Relaxed structures from a DFT study of one Ti atom on free-standing graphene with a six-atom hole (one ring) whose 6 rim atoms are replaced by O

They can include metastable forms and reference structures, such as a clean host or a free molecule. Learned potentials proposed many of the starting structures, and made any amorphous part.

A slab (C60O6Ti), relaxed in r2SCAN+rVV10:
67
Lattice="14.7285 0 0 -7.3642 12.7552 0 0 0 14" pbc="T T F"
Ti 14.02 0.072 0.039
C 3.622 0.69 0.033
C 6.098 0.695 0.034
C 8.574 0.695 0.034
C 11.032 0.678 0.033
O 2.414 1.397 0.031
C 4.861 1.393 0.034
C 7.337 1.406 0.035
C 9.81 1.397 0.036
O 12.28 1.381 0.039
O -0.03 2.791 0.038
C 2.409 2.792 0.034
C 4.873 2.816 0.035
C 7.339 2.82 0.037
C 9.805 2.818 0.039
C 12.279 2.816 0.043
C -1.238 3.501 0.041
C 1.198 3.493 0.036
C 3.637 3.518 0.035
C 6.102 3.527 0.037
C 8.574 3.527 0.039
C 11.041 3.517 0.041
C -1.248 4.926 0.039
C 1.203 4.919 0.037
C 3.65 4.939 0.036
C 11.029 4.94 0.041
C 6.108 4.952 0.038
C 8.57 4.952 0.04
C -2.474 5.645 0.04
C -0.023 5.642 0.038
C 2.425 5.643 0.036
C 4.884 5.657 0.037
C 7.339 5.67 0.04
C 9.793 5.657 0.041
C -2.48 7.075 0.039
C -0.025 7.062 0.037
C 2.429 7.073 0.036
C 4.89 7.087 0.038
C 7.341 7.09 0.042
C 9.789 7.088 0.041
C -3.716 7.793 0.04
C -1.257 7.78 0.037
C 1.206 7.778 0.036
C 3.664 7.791 0.036
C 6.114 7.808 0.04
C 8.565 7.811 0.042
C -3.728 9.215 0.038
C -1.263 9.205 0.036
C 1.209 9.203 0.034
C 3.675 9.212 0.035
C 6.123 9.235 0.04
C 8.561 9.238 0.042
C -4.958 9.938 0.038
C -2.493 9.916 0.036
C -0.027 9.911 0.034
C 2.438 9.911 0.033
C 4.911 9.922 0.036
O 7.337 9.942 0.046
O -4.956 11.338 0.034
C -2.506 11.34 0.035
C -0.029 11.325 0.034
C 2.443 11.331 0.033
O 4.903 11.346 0.031
C -3.743 12.044 0.035
C -1.267 12.037 0.034
C 1.208 12.035 0.033
C 3.67 12.042 0.032

A slab (C60O6Ti, net moment 1 μB), relaxed in r2SCAN+rVV10:
67
Lattice="14.7285 0 0 -7.3642 12.7552 0 0 0 14" pbc="T T F"
C 3.655 0.702 0.016
C 6.131 0.709 0.015
C 8.607 0.71 0.015
C 11.071 0.703 0.016
O 2.444 1.409 0.015
C 4.894 1.406 0.016
C 7.371 1.421 0.015
C 9.843 1.415 0.014
O 12.305 1.399 0.016
O 0.007 2.806 0.032
C 2.441 2.806 0.02
C 4.906 2.829 0.017
C 7.372 2.833 0.015
C 9.838 2.833 0.015
C 12.31 2.823 0.019
C -1.205 3.513 0.024
C 1.231 3.507 0.026
C 3.671 3.531 0.02
C 6.136 3.54 0.016
C 8.609 3.542 0.015
C 11.077 3.531 0.017
C -1.215 4.937 0.024
C 1.236 4.934 0.026
C 3.684 4.951 0.022
C 6.142 4.965 0.018
C 8.604 4.966 0.016
C 11.063 4.954 0.018
C -2.44 5.659 0.02
C 0.011 5.656 0.026
C 2.459 5.657 0.025
C 4.919 5.67 0.021
C 7.375 5.683 0.018
C 9.829 5.671 0.017
C -2.445 7.088 0.02
C 0.009 7.076 0.024
C 2.462 7.087 0.025
C 4.924 7.099 0.023
C 7.376 7.102 0.019
C 9.824 7.101 0.018
C -3.68 7.806 0.018
C -1.221 7.793 0.021
C 1.241 7.793 0.025
C 3.699 7.806 0.025
C 6.151 7.817 0.022
C 8.601 7.826 0.018
C -3.693 9.228 0.016
C -1.227 9.218 0.019
C 1.244 9.218 0.022
C 3.709 9.227 0.025
C 6.16 9.245 0.022
C 8.598 9.252 0.017
C -2.457 9.929 0.017
C 0.009 9.925 0.02
C 2.475 9.927 0.022
C 4.95 9.929 0.026
C -4.92 9.952 0.015
O 7.369 9.956 0.019
O -4.916 11.35 0.011
C 0.006 11.339 0.017
C 2.48 11.348 0.018
C -2.469 11.352 0.015
O 4.948 11.363 0.023
C -3.707 12.056 0.015
C -1.231 12.051 0.016
C 1.245 12.05 0.016
C 3.703 12.068 0.016
Ti 6.696 12.649 0.023

A slab (C60O6Ti), relaxed in r2SCAN+rVV10:
67
Lattice="14.7285 0 0 -7.3642 12.7552 0 0 0 14" pbc="T T F"
O 5.819 11.863 5.957
Ti 5.714 11.8 7.561
C 3.732 9.213 7.936
C 2.488 9.937 7.924
C 4.996 9.879 7.914
C 2.483 11.375 7.937
C 3.691 12.137 7.917
C 3.617 0.686 8.014
C 6.095 0.695 8.018
C 8.566 0.71 8.018
C 10.976 0.738 7.998
O 2.416 1.392 8.02
C 4.858 1.386 8.023
C 7.329 1.413 8.03
C 9.776 1.446 8.034
O 12.235 1.42 8.015
O -0.024 2.813 8.004
C 2.405 2.784 8.015
C 4.871 2.809 8.032
C 7.337 2.819 8.043
C 12.279 2.813 8.006
C 9.795 2.852 8.04
C -1.23 3.508 8.001
C 1.193 3.495 8.005
C 3.632 3.51 8.023
C 6.098 3.518 8.042
C 8.574 3.539 8.043
C 11.049 3.535 8.021
C -1.239 4.933 7.996
C 1.214 4.922 7.998
C 3.652 4.926 8.019
C 6.113 4.94 8.043
C 11.043 4.948 8.015
C 8.584 4.953 8.038
C 2.435 5.642 8.002
C 4.891 5.636 8.029
C -2.458 5.654 7.999
C -0.009 5.653 7.989
C 7.355 5.65 8.043
C 9.805 5.658 8.024
C -2.456 7.082 7.991
C -0.001 7.071 7.977
C 2.447 7.075 7.984
C 4.901 7.059 8.017
C 7.37 7.052 8.038
C 9.81 7.085 8.014
C 6.144 7.738 8.031
C -3.694 7.794 7.998
C -1.235 7.787 7.978
C 1.235 7.791 7.967
C 3.686 7.79 7.984
C 8.589 7.796 8.019
C 6.13 9.131 7.994
C -3.709 9.21 7.995
C -1.239 9.214 7.976
C 1.254 9.224 7.95
C 8.579 9.222 8.003
C -4.938 9.931 7.999
C -2.47 9.916 7.988
C 0.003 9.924 7.967
O 7.35 9.881 8.01
O -4.937 11.323 8.002
C -2.492 11.34 7.997
C -0.01 11.332 7.984
C -3.739 12.036 8.004
C -1.258 12.038 8.001
C 1.228 12.048 7.985

A slab (C60O6Ti), relaxed in r2SCAN+rVV10:
67
Lattice="14.7285 0 0 -7.3642 12.7552 0 0 0 14" pbc="T T F"
C 3.628 0.699 0.03
C 6.105 0.7 0.032
C 8.583 0.7 0.035
C 11.059 0.695 0.038
O 2.42 1.4 0.026
C 4.867 1.398 0.031
C 7.345 1.41 0.034
C 9.822 1.4 0.038
O 12.281 1.391 0.045
O -0.021 2.804 0.03
C 2.411 2.798 0.029
C 4.878 2.821 0.031
C 7.345 2.823 0.035
C 9.812 2.821 0.04
C 12.283 2.803 0.04
C -1.233 3.5 0.035
C 1.196 3.498 0.03
C 3.64 3.521 0.03
C 6.108 3.529 0.033
C 8.581 3.53 0.038
C 11.05 3.52 0.04
C -1.246 4.927 0.034
C 1.206 4.924 0.03
C 3.654 4.941 0.03
C 11.035 4.943 0.039
C 6.113 4.955 0.034
C 8.575 4.955 0.038
C -2.47 5.648 0.036
C -0.021 5.645 0.031
C 2.427 5.646 0.03
C 4.888 5.657 0.031
C 7.345 5.671 0.036
C 9.8 5.66 0.039
C -2.475 7.079 0.036
C -0.022 7.066 0.031
C 2.431 7.075 0.029
C 4.892 7.087 0.031
C 7.345 7.091 0.037
C 9.794 7.091 0.039
C -3.71 7.797 0.037
C -1.253 7.784 0.033
C 1.208 7.783 0.03
C 3.665 7.792 0.029
C 6.117 7.804 0.033
C 8.57 7.812 0.039
C -3.718 9.22 0.036
C -1.257 9.211 0.032
C 1.212 9.21 0.029
C 3.67 9.213 0.028
C 6.105 9.227 0.03
C 8.582 9.236 0.041
C -4.948 9.941 0.038
C -2.487 9.921 0.034
C -0.023 9.917 0.031
C 2.441 9.918 0.029
C 4.903 9.922 0.028
O 7.339 9.954 0.036
O -4.958 11.344 0.035
C -2.501 11.346 0.033
C -0.023 11.331 0.032
C 2.454 11.342 0.031
O 4.914 11.338 0.026
C -1.26 12.042 0.032
C 1.217 12.041 0.032
C -3.735 12.053 0.032
C 3.683 12.056 0.033
Ti 7.068 12.115 0.037

A slab (C60O6), relaxed in r2SCAN+rVV10:
66
Lattice="14.7285 0 0 -7.3642 12.7552 0 0 0 14" pbc="T T F"
C 3.621 0.696 0.04
C 6.102 0.699 0.035
C 8.584 0.699 0.027
C 11.065 0.696 0.024
O 2.425 1.404 0.035
C 4.866 1.394 0.033
C 7.343 1.412 0.028
C 9.821 1.393 0.025
O 12.261 1.404 0.026
O -0.021 2.817 0.033
C 2.41 2.794 0.028
C 4.877 2.82 0.024
C 7.343 2.819 0.025
C 9.809 2.82 0.029
C 12.277 2.794 0.034
C -1.232 3.498 0.038
C 1.19 3.498 0.028
C 3.636 3.523 0.021
C 6.103 3.528 0.021
C 8.583 3.527 0.028
C 11.05 3.523 0.037
C -1.25 4.925 0.044
C 1.208 4.924 0.026
C 3.653 4.941 0.015
C 11.034 4.941 0.046
C 6.11 4.956 0.019
C 8.577 4.956 0.033
C -0.021 5.647 0.038
C 2.429 5.648 0.018
C 4.891 5.659 0.014
C 7.343 5.675 0.027
C 9.795 5.659 0.044
C -0.021 7.064 0.041
C 2.431 7.08 0.019
C 4.894 7.091 0.015
C 7.343 7.091 0.031
C 9.793 7.091 0.05
C 1.213 7.783 0.03
C 3.67 7.798 0.015
C 6.114 7.814 0.023
C 8.573 7.814 0.043
C 1.219 9.211 0.032
C 3.686 9.216 0.018
C 6.132 9.241 0.027
C 8.554 9.241 0.045
C -0.021 9.92 0.042
C 2.445 9.919 0.024
C 4.912 9.945 0.021
O 7.344 9.922 0.037
C -0.021 11.327 0.039
C 2.457 11.345 0.025
O 4.897 11.335 0.023
C -3.743 12.043 0.048
C -1.262 12.04 0.043
C 1.22 12.04 0.03
C 3.701 12.043 0.023
C -2.47 5.648 0.05
C -2.473 7.079 0.054
C -3.711 7.797 0.055
C -1.254 7.783 0.051
C -3.728 9.216 0.055
C -1.261 9.211 0.052
C -4.954 9.945 0.052
C -2.487 9.919 0.055
O -4.939 11.335 0.051
C -2.499 11.345 0.051
